Relaxed structures: I4/mcm Co2B(110) on Fm-3m Au(110)

4 cells of Co2B(110) on 5 of Au(110), with [1-1-1] along [001]; the film is strained by +3.2% and −1.8% in the plane and −0.8% along its normal. The learned potential PET-MAD placed the film on the substrate, for up to three pairs of terminations. DFT then relaxed up to 6 Å on each side of the interface, with the rest of the substrate held and the rest of the film rigid, and the same atoms of each slab alone.

The interface (40 Au, 32 B and 64 Co atoms), relaxed in r2SCAN+rVV10:
136
Lattice="0 4.1116 0 -14.5368 0 0 0 0 38.4" pbc="T T F"
Au -13.077 2.052 6.848
Au -10.17 2.052 6.848
Au -7.262 2.052 6.848
Au -4.355 2.052 6.848
Au -1.448 2.052 6.848
Au -14.532 4.108 8.107
Au -11.625 4.108 8.107
Au -8.718 4.108 8.107
Au -5.81 4.108 8.107
Au -2.903 4.108 8.107
Au -13.079 2.054 9.691
Au -10.172 2.054 9.691
Au -7.264 2.054 9.691
Au -4.357 2.054 9.691
Au -1.45 2.054 9.691
Au -14.535 0.001 11.105
Au -11.628 0.001 11.105
Au -8.721 0.001 11.105
Au -5.813 0.001 11.105
Au -2.906 0.001 11.105
Au -13.156 2.054 12.499
Au -7.195 2.052 12.499
Au -10.174 2.038 12.555
Au -4.305 1.99 12.691
Au -1.509 1.99 12.694
Au -11.641 4.08 13.926
Au -8.707 4.077 13.93
Au -5.691 4.052 14.095
Au -0.118 4.054 14.089
Au -2.908 3.852 14.347
Au -7.236 2.047 15.234
Au -13.107 2.056 15.232
Au -10.172 1.897 15.449
Au -4.369 1.699 15.883
Au -1.456 1.656 15.887
Au -11.591 3.901 16.773
Au -8.745 3.887 16.778
Au -2.887 3.536 17.364
Au -13.864 1.248 17.615
Au -6.482 1.225 17.619
Co -4.086 1.316 18.834
Co -1.702 1.329 18.845
Co -11.405 1.323 18.872
Co -8.977 1.293 18.873
Co -5.275 3.339 18.904
Co -0.512 3.357 18.909
Co -12.643 3.327 19.016
Co -7.683 3.312 19.02
Co -10.155 3.319 19.994
Co -2.894 3.356 19.956
Co -13.813 1.28 20.132
Co -6.502 1.311 20.136
B -4.691 0.285 20.648
B -10.158 1.282 20.618
B -2.896 1.3 20.63
B -11.945 0.274 20.654
B -8.381 2.281 20.654
B -1.099 2.308 20.653
B -13.847 3.328 20.694
B -6.466 3.359 20.682
Co -8.351 0.246 21.226
Co -1.117 0.264 21.238
Co -11.964 2.317 21.234
Co -4.664 2.327 21.244
Co -10.763 0.249 22.364
Co -13.187 0.267 22.378
Co -5.91 0.273 22.384
Co -3.496 0.26 22.37
Co -14.411 2.3 22.389
Co -9.557 2.318 22.369
Co -7.135 2.307 22.38
Co -2.287 2.321 22.374
Co -8.344 0.255 23.544
Co -1.08 0.26 23.548
Co -11.977 2.315 23.546
Co -4.705 2.314 23.549
B -11.978 0.259 24.114
B -4.71 0.259 24.114
B -10.161 1.286 24.114
B -2.893 1.286 24.114
B -8.344 2.314 24.114
B -1.076 2.314 24.114
B -13.795 3.342 24.114
B -6.527 3.342 24.114
Co -13.795 1.286 24.677
Co -6.527 1.286 24.677
Co -10.161 3.342 24.677
Co -2.893 3.342 24.677
Co -11.366 1.275 25.838
Co -8.956 1.297 25.838
Co -4.098 1.275 25.838
Co -1.688 1.297 25.838
Co -7.732 3.331 25.838
Co -0.463 3.331 25.838
Co -12.59 3.353 25.838
Co -5.322 3.353 25.838
Co -13.795 1.286 27
Co -6.527 1.286 27
Co -10.161 3.342 27
Co -2.893 3.342 27
B -11.978 0.259 27.562
B -4.71 0.259 27.562
B -10.161 1.286 27.562
B -2.893 1.286 27.562
B -8.344 2.314 27.562
B -1.076 2.314 27.562
B -13.795 3.342 27.562
B -6.527 3.342 27.562
Co -8.344 0.259 28.125
Co -1.076 0.259 28.125
Co -11.978 2.314 28.125
Co -4.71 2.314 28.125
Co -13.183 0.247 29.286
Co -5.915 0.247 29.286
Co -10.773 0.27 29.286
Co -3.505 0.27 29.286
Co -14.407 2.325 29.286
Co -9.549 2.303 29.286
Co -7.139 2.325 29.286
Co -2.28 2.303 29.286
Co -8.344 0.259 30.448
Co -1.076 0.259 30.448
Co -11.978 2.314 30.448
Co -4.71 2.314 30.448
B -11.978 0.259 31.01
B -4.71 0.259 31.01
B -10.161 1.286 31.01
B -2.893 1.286 31.01
B -8.344 2.314 31.01
B -1.076 2.314 31.01
B -13.795 3.342 31.01
B -6.527 3.342 31.01
Co -13.795 1.286 31.572
Co -6.527 1.286 31.572
Co -10.161 3.342 31.572
Co -2.893 3.342 31.572

The interface (40 Au, 32 B and 64 Co atoms), relaxed in r2SCAN+rVV10:
136
Lattice="0 4.1116 0 -14.5368 0 0 0 0 38.4" pbc="T T F"
Au -13.077 2.052 6.939
Au -10.17 2.052 6.939
Au -7.262 2.052 6.939
Au -4.355 2.052 6.939
Au -1.448 2.052 6.939
Au -14.532 4.108 8.197
Au -11.625 4.108 8.197
Au -8.718 4.108 8.197
Au -5.81 4.108 8.197
Au -2.903 4.108 8.197
Au -13.079 2.054 9.781
Au -10.172 2.054 9.781
Au -7.264 2.054 9.781
Au -4.357 2.054 9.781
Au -1.45 2.054 9.781
Au -14.535 0.001 11.196
Au -11.628 0.001 11.196
Au -8.721 0.001 11.196
Au -5.813 0.001 11.196
Au -2.906 0.001 11.196
Au -13.152 2.074 12.588
Au -10.117 2.071 12.569
Au -7.199 2.059 12.725
Au -1.516 2.061 12.719
Au -4.363 2 12.763
Au -11.637 0.062 13.994
Au -8.604 0.028 14.162
Au -0.11 0.037 14.191
Au -5.775 4.007 14.297
Au -2.959 4.038 14.265
Au -13.052 2.136 15.329
Au -10.191 2.143 15.288
Au -7.272 1.959 15.748
Au -1.486 2.026 15.701
Au -4.382 1.845 15.883
Au -11.629 3.827 17.007
Au -2.842 3.91 17.25
Au -5.888 3.813 17.323
Au -14.144 1.391 17.576
Au -9.229 1.417 17.591
Co -4.459 1.611 18.694
Co -11.71 1.598 18.806
Co -0.756 3.506 18.853
Co -8.043 3.58 18.862
B -2.595 0.544 19.346
B -6.264 2.562 19.347
B -11.691 3.619 19.333
B -9.955 0.418 19.438
B -0.925 1.479 19.407
B -7.911 1.556 19.41
B -13.432 2.625 19.427
B -4.418 3.625 19.351
Co -6.202 0.524 19.92
Co -2.644 2.579 19.898
Co -13.501 0.507 19.98
Co -9.875 2.54 19.977
Co -11.09 0.513 21.115
Co -8.662 0.513 21.088
Co -3.822 0.523 21.054
Co -1.41 0.48 21.114
Co -0.184 2.543 21.086
Co -12.297 2.559 21.119
Co -7.439 2.581 21.126
Co -5.024 2.568 21.058
Co -6.239 0.518 22.249
Co -2.613 2.554 22.236
Co -13.513 0.498 22.273
Co -9.876 2.567 22.273
B -9.869 0.512 22.834
B -2.627 0.497 22.828
B -8.063 1.528 22.835
B -0.793 1.53 22.829
B -13.521 2.553 22.832
B -6.217 2.574 22.829
B -11.694 3.592 22.846
B -4.423 3.594 22.811
Co -11.694 1.534 23.4
Co -4.423 1.535 23.386
Co -8.05 3.589 23.395
Co -0.801 3.584 23.395
Co -14.123 1.544 24.561
Co -9.264 1.522 24.561
Co -6.854 1.544 24.561
Co -1.996 1.522 24.561
Co -12.899 3.578 24.561
Co -10.489 3.6 24.561
Co -5.63 3.578 24.561
Co -3.22 3.6 24.561
Co -11.694 1.533 25.722
Co -4.425 1.533 25.722
Co -8.059 3.589 25.722
Co -0.791 3.589 25.722
B -9.877 0.505 26.285
B -2.608 0.505 26.285
B -8.059 1.533 26.285
B -0.791 1.533 26.285
B -13.511 2.561 26.285
B -6.242 2.561 26.285
B -11.694 3.589 26.285
B -4.425 3.589 26.285
Co -13.511 0.505 26.847
Co -6.242 0.505 26.847
Co -9.877 2.561 26.847
Co -2.608 2.561 26.847
Co -11.081 0.494 28.009
Co -8.672 0.516 28.009
Co -3.813 0.494 28.009
Co -1.403 0.516 28.009
Co -12.306 2.572 28.009
Co -7.447 2.55 28.009
Co -5.037 2.572 28.009
Co -0.179 2.55 28.009
Co -13.511 0.505 29.17
Co -6.242 0.505 29.17
Co -9.877 2.561 29.17
Co -2.608 2.561 29.17
B -9.877 0.505 29.733
B -2.608 0.505 29.733
B -8.059 1.533 29.733
B -0.791 1.533 29.733
B -13.511 2.561 29.733
B -6.242 2.561 29.733
B -11.694 3.589 29.733
B -4.425 3.589 29.733
Co -11.694 1.533 30.295
Co -4.425 1.533 30.295
Co -8.059 3.589 30.295
Co -0.791 3.589 30.295
Co -14.123 1.544 31.457
Co -9.264 1.522 31.457
Co -6.854 1.544 31.457
Co -1.996 1.522 31.457
Co -12.899 3.578 31.457
Co -10.489 3.6 31.457
Co -5.63 3.578 31.457
Co -3.22 3.6 31.457

The strained slab of I4/mcm Co2B(110) alone (32 B and 64 Co atoms), relaxed in r2SCAN+rVV10:
96
Lattice="0 4.1116 0 -14.5368 0 0 0 0 25.92" pbc="T T F"
Co -11.75 1.62 6.688
Co -4.482 1.62 6.688
Co -8.116 3.676 6.688
Co -0.847 3.676 6.688
B -9.981 0.423 7.201
B -2.713 0.423 7.201
B -7.95 1.583 7.202
B -0.681 1.583 7.202
B -13.615 2.479 7.201
B -6.347 2.479 7.201
B -11.584 3.639 7.202
B -4.316 3.639 7.202
Co -13.462 0.403 7.703
Co -6.193 0.403 7.703
Co -9.828 2.459 7.703
Co -2.559 2.459 7.703
Co -8.68 0.507 8.901
Co -1.411 0.507 8.901
Co -12.314 2.563 8.901
Co -5.046 2.563 8.901
Co -11.094 0.513 8.952
Co -3.825 0.513 8.952
Co -7.459 2.568 8.952
Co -0.191 2.568 8.952
Co -13.513 0.508 10.069
Co -6.245 0.508 10.069
Co -9.879 2.564 10.069
Co -2.611 2.564 10.069
B -9.874 0.512 10.651
B -2.605 0.512 10.651
B -8.07 1.532 10.654
B -0.801 1.532 10.654
B -13.508 2.567 10.651
B -6.24 2.567 10.651
B -11.704 3.587 10.654
B -4.435 3.587 10.654
Co -11.698 1.538 11.216
Co -4.43 1.538 11.216
Co -8.064 3.594 11.216
Co -0.796 3.594 11.216
Co -14.127 1.545 12.379
Co -9.268 1.523 12.379
Co -6.859 1.545 12.379
Co -2 1.523 12.379
Co -12.903 3.579 12.379
Co -10.493 3.601 12.379
Co -5.634 3.579 12.379
Co -3.225 3.601 12.379
Co -11.698 1.534 13.541
Co -4.429 1.534 13.541
Co -8.064 3.59 13.541
Co -0.795 3.59 13.541
B -9.881 0.506 14.103
B -2.612 0.506 14.103
B -8.064 1.534 14.103
B -0.795 1.534 14.103
B -13.515 2.562 14.103
B -6.247 2.562 14.103
B -11.698 3.59 14.103
B -4.429 3.59 14.103
Co -13.515 0.506 14.665
Co -6.247 0.506 14.665
Co -9.881 2.562 14.665
Co -2.612 2.562 14.665
Co -11.086 0.495 15.827
Co -8.676 0.517 15.827
Co -3.817 0.495 15.827
Co -1.407 0.517 15.827
Co -12.31 2.573 15.827
Co -7.451 2.551 15.827
Co -5.042 2.573 15.827
Co -0.183 2.551 15.827
Co -13.515 0.506 16.989
Co -6.247 0.506 16.989
Co -9.881 2.562 16.989
Co -2.612 2.562 16.989
B -9.881 0.506 17.551
B -2.612 0.506 17.551
B -8.064 1.534 17.551
B -0.795 1.534 17.551
B -13.515 2.562 17.551
B -6.247 2.562 17.551
B -11.698 3.59 17.551
B -4.429 3.59 17.551
Co -11.698 1.534 18.113
Co -4.429 1.534 18.113
Co -8.064 3.59 18.113
Co -0.795 3.59 18.113
Co -14.127 1.545 19.275
Co -9.268 1.523 19.275
Co -6.859 1.545 19.275
Co -2 1.523 19.275
Co -12.903 3.579 19.275
Co -10.493 3.601 19.275
Co -5.634 3.579 19.275
Co -3.225 3.601 19.275
